Relaxed structures from a DFT study of these cases:
- (1,3-cyclohexadiene)(p-cymene)ruthenium adsorbed on a full inhibitor layer of acetic acid (bound by AcOH → C2H3O2* + ½ H2; 7.6 per nm²) on bare Ru(0001)
- the reaction [C2H3O2]* + Ru(cymene)(chd) → [C2H3O2]Ru(cymene)* + chd (Ru(cymene)(chd) = (1,3-cyclohexadiene)(p-cymene)ruthenium) at a full inhibitor layer of acetic acid (bound by AcOH → C2H3O2* + ½ H2; 7.6 per nm²) on bare Ru(0001)
- the reaction Ru(cymene)(chd) → C16H21Ru* + H* (by C-H scission; Ru(cymene)(chd) = (1,3-cyclohexadiene)(p-cymene)ruthenium) at a full inhibitor layer of acetic acid (bound by AcOH → C2H3O2* + ½ H2; 7.6 per nm²) on bare Ru(0001)
- the reaction Ru(cymene)(chd) → Ru(cymene)* + chd* (Ru(cymene)(chd) = (1,3-cyclohexadiene)(p-cymene)ruthenium) at a full inhibitor layer of acetic acid (bound by AcOH → C2H3O2* + ½ H2; 7.6 per nm²) on bare Ru(0001)
- (1,3-cyclohexadiene)(p-cymene)ruthenium adsorbed on a full inhibitor layer of acetic acid (bound by AcOH → C2H3O2* + ½ H2; 7.6 per nm²), less one molecule per cell, on bare Ru(0001)
- the reaction Ru(cymene)(chd) → C16H21Ru* + H* (by C-H scission; Ru(cymene)(chd) = (1,3-cyclohexadiene)(p-cymene)ruthenium) at a full inhibitor layer of acetic acid (bound by AcOH → C2H3O2* + ½ H2; 7.6 per nm²), less one molecule per cell, on bare Ru(0001)
- the reaction [C2H3O2]* + Ru(cymene)(chd) → [C2H3O2]Ru(cymene)* + chd (Ru(cymene)(chd) = (1,3-cyclohexadiene)(p-cymene)ruthenium) at a full inhibitor layer of acetic acid (bound by AcOH → C2H3O2* + ½ H2; 7.6 per nm²), less one molecule per cell, on bare Ru(0001)
- the reaction Ru(cymene)(chd) → Ru(cymene)* + chd* (Ru(cymene)(chd) = (1,3-cyclohexadiene)(p-cymene)ruthenium) at a full inhibitor layer of acetic acid (bound by AcOH → C2H3O2* + ½ H2; 7.6 per nm²), less one molecule per cell, on bare Ru(0001)

They can include metastable forms and reference structures, such as a clean host or a free molecule. Learned potentials proposed many of the starting structures, and made any amorphous part.

A slab (C32H47O22Ru101, net moment 0.9 μB), relaxed in r2SCAN+rVV10 with the first 50 atoms held:
202
Lattice="13.485 0 0 -6.7425 11.6784 0 0 0 32.5" pbc="T T F"
Ru 0 1.557 6
Ru 2.697 1.557 6
Ru 5.394 1.557 6
Ru 8.091 1.557 6
Ru 10.788 1.557 6
Ru -1.349 3.893 6
Ru 1.348 3.893 6
Ru 4.045 3.893 6
Ru 6.742 3.893 6
Ru 9.439 3.893 6
Ru -2.697 6.229 6
Ru 0 6.229 6
Ru 2.697 6.229 6
Ru 5.394 6.229 6
Ru 8.091 6.229 6
Ru -4.046 8.564 6
Ru -1.349 8.564 6
Ru 1.348 8.564 6
Ru 4.045 8.564 6
Ru 6.742 8.564 6
Ru -5.394 10.9 6
Ru -2.697 10.9 6
Ru 0 10.9 6
Ru 2.697 10.9 6
Ru 5.394 10.9 6
Ru 1.348 0.779 8.126
Ru 4.045 0.779 8.126
Ru 6.742 0.779 8.126
Ru 9.439 0.779 8.126
Ru 12.136 0.779 8.126
Ru 0 3.114 8.126
Ru 2.697 3.114 8.126
Ru 5.394 3.114 8.126
Ru 8.091 3.114 8.126
Ru 10.788 3.114 8.126
Ru -1.349 5.45 8.126
Ru 1.348 5.45 8.126
Ru 4.045 5.45 8.126
Ru 6.742 5.45 8.126
Ru 9.439 5.45 8.126
Ru -2.697 7.786 8.126
Ru 0 7.786 8.126
Ru 2.697 7.786 8.126
Ru 5.394 7.786 8.126
Ru 8.091 7.786 8.126
Ru -4.046 10.121 8.126
Ru -1.349 10.121 8.126
Ru 1.348 10.121 8.126
Ru 4.045 10.121 8.126
Ru 6.742 10.121 8.126
Ru 0.004 1.561 10.249
Ru 5.388 6.225 10.246
Ru -4.044 8.557 10.246
Ru 4.047 8.565 10.243
Ru 6.747 8.562 10.242
Ru -5.394 10.899 10.243
Ru 5.395 10.907 10.242
Ru 2.702 1.555 10.259
Ru 5.4 1.552 10.262
Ru 8.092 1.556 10.269
Ru 10.79 1.56 10.26
Ru -1.349 3.892 10.255
Ru 1.352 3.897 10.256
Ru 4.052 3.89 10.257
Ru 6.745 3.895 10.263
Ru 9.439 3.892 10.271
Ru -2.706 6.223 10.255
Ru -0.003 6.232 10.256
Ru 2.691 6.226 10.252
Ru 8.089 6.225 10.252
Ru -1.347 8.566 10.259
Ru 1.352 8.568 10.257
Ru -2.698 10.895 10.26
Ru -0.003 10.901 10.266
Ru 2.697 10.904 10.262
Ru 5.428 7.803 12.241
Ru 6.729 10.088 12.248
Ru 1.35 0.738 12.29
Ru 4.063 0.78 12.3
Ru 6.774 0.753 12.311
Ru 9.485 0.791 12.312
Ru 12.14 0.775 12.289
Ru 0.032 3.111 12.291
Ru 2.673 3.121 12.295
Ru 5.387 3.081 12.303
Ru 8.092 3.112 12.302
Ru 10.814 3.144 12.302
Ru -1.365 5.444 12.285
Ru 1.339 5.48 12.299
Ru 4.046 5.453 12.292
Ru 6.695 5.49 12.3
Ru 9.394 5.454 12.32
Ru -2.696 7.794 12.288
Ru 0.026 7.775 12.295
Ru 2.741 7.806 12.29
Ru 8.066 7.795 12.267
Ru -4.097 10.112 12.292
Ru -1.375 10.094 12.312
Ru 1.341 10.136 12.304
Ru 4.076 10.092 12.292
H 7.418 3.525 14.232
O -2.655 7.944 14.339
O 1.315 0.47 14.367
O 6.944 0.576 14.387
O 12.014 0.74 14.356
O 9.77 0.831 14.398
O 4.16 0.903 14.377
O 5.269 2.861 14.383
O 0.23 3.069 14.357
O 2.47 3.11 14.37
O 10.985 3.356 14.383
O -1.446 5.332 14.35
O 4.16 5.47 14.379
O 9.175 5.603 14.415
O 1.301 5.693 14.37
O 6.396 5.68 14.385
O 0.178 7.636 14.357
O 3.006 7.943 14.376
O 4.183 9.85 14.384
O -1.546 9.898 14.385
O -4.419 10.148 14.375
O 1.279 10.283 14.387
C 10.908 0.807 14.948
C 4.728 1.868 14.948
H 8.992 2.901 14.888
C 1.347 3.041 14.936
C -1.98 4.362 14.942
C 5.272 5.536 14.945
C 0.784 6.694 14.933
C -2.135 8.925 14.933
C -5.007 11.11 14.941
C 3.648 8.858 14.952
C 0.74 11.265 14.959
C 8.135 3.546 15.082
C 8.587 4.954 15.311
H 7.568 3.144 15.925
C 4.781 1.858 16.45
C 1.339 2.929 16.435
C -2.015 4.436 16.442
C 5.283 5.448 16.447
C 0.88 6.778 16.431
C 3.843 8.748 16.442
C -2.221 8.924 16.434
C -5.265 10.992 16.42
C 10.948 0.846 16.451
O 8.466 5.489 16.474
C 0.708 11.269 16.463
H -6.252 11.4 16.643
H 5.719 4.44 16.69
H -2.337 5.439 16.723
H 1.017 7.818 16.726
H 4.883 8.973 16.688
H -5.193 9.952 16.733
H 7.813 0.551 16.833
H 4.37 0.931 16.849
H 10.064 1.346 16.846
H 11.853 1.354 16.781
H 5.817 1.971 16.773
H 2.14 2.27 16.76
H 0.382 2.542 16.779
H 4.214 2.707 16.829
H -1.011 4.263 16.831
H 1.707 6.169 16.792
H 3.571 7.757 16.794
H -2.953 8.187 16.758
H -1.24 8.676 16.843
H -2.498 9.919 16.785
H -0.327 11.144 16.784
H 4.227 11.499 16.826
H 10.787 3.696 16.855
H 1.509 3.919 16.866
H 4.277 5.467 16.857
H 5.868 6.294 16.86
H -0.053 6.415 16.866
H 3.215 9.486 16.945
H 1.309 10.459 16.868
H -4.524 11.582 16.965
Ru 7.181 4.979 17.977
H 3.738 4.116 18.585
H -3.143 6.21 18.566
H 9.627 3.854 19.016
H 5.258 2.137 19.099
H -4.092 7.574 19.159
H 7.682 2.299 19.263
C 8.662 4.241 19.322
C 7.557 3.362 19.44
C -3.778 6.555 19.382
H 2.968 2.806 19.48
C 3.739 3.577 19.533
C 8.527 5.653 19.545
C 6.265 3.888 19.703
C 5.093 2.94 19.825
C 6.134 5.29 19.904
C 7.25 6.162 19.881
H 5.146 5.709 20.046
H 7.114 7.227 20.028
H 3.448 4.274 20.322
H -3.177 6.571 20.296
C 5.097 2.316 21.226
H 4.286 1.592 21.324
H 6.039 1.805 21.432
H 4.959 3.087 21.987
